Relaxed crystal structures

ZnIn2Te4 (I-4), relaxed in r2SCAN+rVV10:
{"group": "I-4", "cell": {"a": 6.157, "c": 12.335}, "sites": [["Zn", "2a", 0, 0, 0], ["In", "2b", 0, 0, 0.5], ["In", "2c", 0, 0.5, 0.25], ["Te", "8g", 0.2134, 0.2648, 0.8676]]}

MgZn3Te4 (P-4m2), relaxed in r2SCAN+rVV10:
{"group": "P-4m2", "cell": {"a": 4.352, "c": 12.405}, "sites": [["Mg", "1a", 0, 0, 0], ["Zn", "2f", 0.5, 0.5, 0.2584], ["Zn", "1d", 0, 0, 0.5], ["Te", "2g", 0, 0.5, 0.1371], ["Te", "2g", 0, 0.5, 0.6207]]}

CdZn3Te4 (P-4m2), relaxed in r2SCAN+rVV10:
{"group": "P-4m2", "cell": {"a": 4.365, "c": 12.442}, "sites": [["Cd", "1a", 0, 0, 0], ["Zn", "2f", 0.5, 0.5, 0.2599], ["Zn", "1d", 0, 0, 0.5], ["Te", "2g", 0, 0.5, 0.1406], ["Te", "2g", 0, 0.5, 0.62]]}
